Relaxed surfaces of Co2MnGe (Fm-3m)

Miller indices refer to the conventional cell with roughly a = 5.7 Å. A slab's termination, or an adsorbate's site, needn't be the most stable one. Unless it was free, the lattice is the bulk crystal's, which may come from another functional.

A (110) slab with H added as an adsorbate (Co20Ge10HMn10, net moment 56.5 μB), relaxed in r2SCAN with the first 24 atoms held:
41
Lattice="4.0201 5.6853 0 -4.0201 5.6853 0 0 0 22.3202" pbc="T T F"
Mn 0 0 5.869
Ge 0 2.843 5.904
Co -2.01 4.204 5.895
Co 2.01 4.204 5.895
Mn 0 5.685 5.869
Co -2.01 7.166 5.895
Co 2.01 7.166 5.895
Ge 0 8.528 5.904
Co 0 1.42 7.907
Mn -2.01 2.843 7.911
Mn 2.01 2.843 7.911
Co 0 4.266 7.907
Ge -2.01 5.685 7.872
Ge 2.01 5.685 7.872
Co 0 7.105 7.907
Co 0 9.951 7.907
Mn 0 0 9.91
Ge 0 2.843 9.91
Co -2.01 4.272 9.91
Co 2.01 4.272 9.91
Mn 0 5.685 9.91
Co -2.01 7.099 9.91
Co 2.01 7.099 9.91
Ge 0 8.528 9.91
Co 0.004 1.411 11.923
Mn 2.01 2.847 11.911
Co -0.004 4.274 11.924
Ge -2.01 5.685 11.912
Co -0.004 7.097 11.924
Mn 2.01 8.524 11.911
Co 0.004 9.959 11.923
Ge 2.01 5.685 11.961
Ge -0.002 2.842 13.911
Ge -0.002 8.528 13.911
Co -2.011 4.188 13.951
Co 2.009 4.202 13.955
Mn 0.002 5.685 13.984
Mn 4.019 5.685 13.982
Co -2.011 7.183 13.951
Co 2.009 7.169 13.955
H -2.042 5.685 14.79

A (110) slab with N added as an adsorbate (Co20Ge10Mn10N, net moment 53.9 μB), relaxed in r2SCAN with the first 24 atoms held:
41
Lattice="4.0201 5.6853 0 -4.0201 5.6853 0 0 0 22.3202" pbc="T T F"
Mn 0 0 5.869
Ge 0 2.843 5.904
Co -2.01 4.204 5.895
Co 2.01 4.204 5.895
Mn 0 5.685 5.869
Co -2.01 7.166 5.895
Co 2.01 7.166 5.895
Ge 0 8.528 5.904
Co 0 1.42 7.907
Mn -2.01 2.843 7.911
Mn 2.01 2.843 7.911
Co 0 4.266 7.907
Ge -2.01 5.685 7.872
Ge 2.01 5.685 7.872
Co 0 7.105 7.907
Co 0 9.951 7.907
Mn 0 0 9.91
Ge 0 2.843 9.91
Co -2.01 4.272 9.91
Co 2.01 4.272 9.91
Mn 0 5.685 9.91
Co -2.01 7.099 9.91
Co 2.01 7.099 9.91
Ge 0 8.528 9.91
Ge -2.01 5.685 11.846
Mn 2.01 2.895 11.904
Mn 2.01 8.475 11.904
Co 0.038 1.405 11.953
Co -0.038 4.281 11.953
Ge 2.01 5.685 11.958
Co -0.038 7.09 11.953
Co 0.038 9.966 11.953
Ge 0 2.843 13.942
Co 2.01 4.273 13.927
Co 2.01 7.098 13.927
Ge 0 8.528 13.942
Co -2.01 4.05 13.96
Co -2.01 7.321 13.96
Mn -3.943 5.685 14.082
Mn -0.077 5.685 14.082
N -2.01 5.685 14.642

A (110) slab with N added as an adsorbate (Co20Ge10Mn10N, net moment 54.8 μB), relaxed in r2SCAN with the first 24 atoms held:
41
Lattice="4.0201 5.6853 0 -4.0201 5.6853 0 0 0 22.3202" pbc="T T F"
Mn 0 0 5.869
Ge 0 2.843 5.904
Co -2.01 4.204 5.895
Co 2.01 4.204 5.895
Mn 0 5.685 5.869
Co -2.01 7.166 5.895
Co 2.01 7.166 5.895
Ge 0 8.528 5.904
Co 0 1.42 7.907
Mn -2.01 2.843 7.911
Mn 2.01 2.843 7.911
Co 0 4.266 7.907
Ge -2.01 5.685 7.872
Ge 2.01 5.685 7.872
Co 0 7.105 7.907
Co 0 9.951 7.907
Mn 0 0 9.91
Ge 0 2.843 9.91
Co -2.01 4.272 9.91
Co 2.01 4.272 9.91
Mn 0 5.685 9.91
Co -2.01 7.099 9.91
Co 2.01 7.099 9.91
Ge 0 8.528 9.91
Ge -2.008 5.685 11.849
Mn 2.011 2.871 11.894
Co -0.016 4.28 11.95
Co -0.016 7.091 11.95
Mn 2.011 8.5 11.894
Co 0.018 1.407 11.95
Ge 2.011 5.685 11.977
Co 0.018 9.964 11.95
Ge 0 2.845 13.938
Co -2.011 4.237 13.901
Co 2.011 4.197 13.929
Co -2.011 7.133 13.902
Co 2.011 7.174 13.929
Ge 0.001 8.526 13.938
Mn 0.002 5.685 14.134
Mn 4.018 5.685 14.134
N -2.023 5.684 14.9
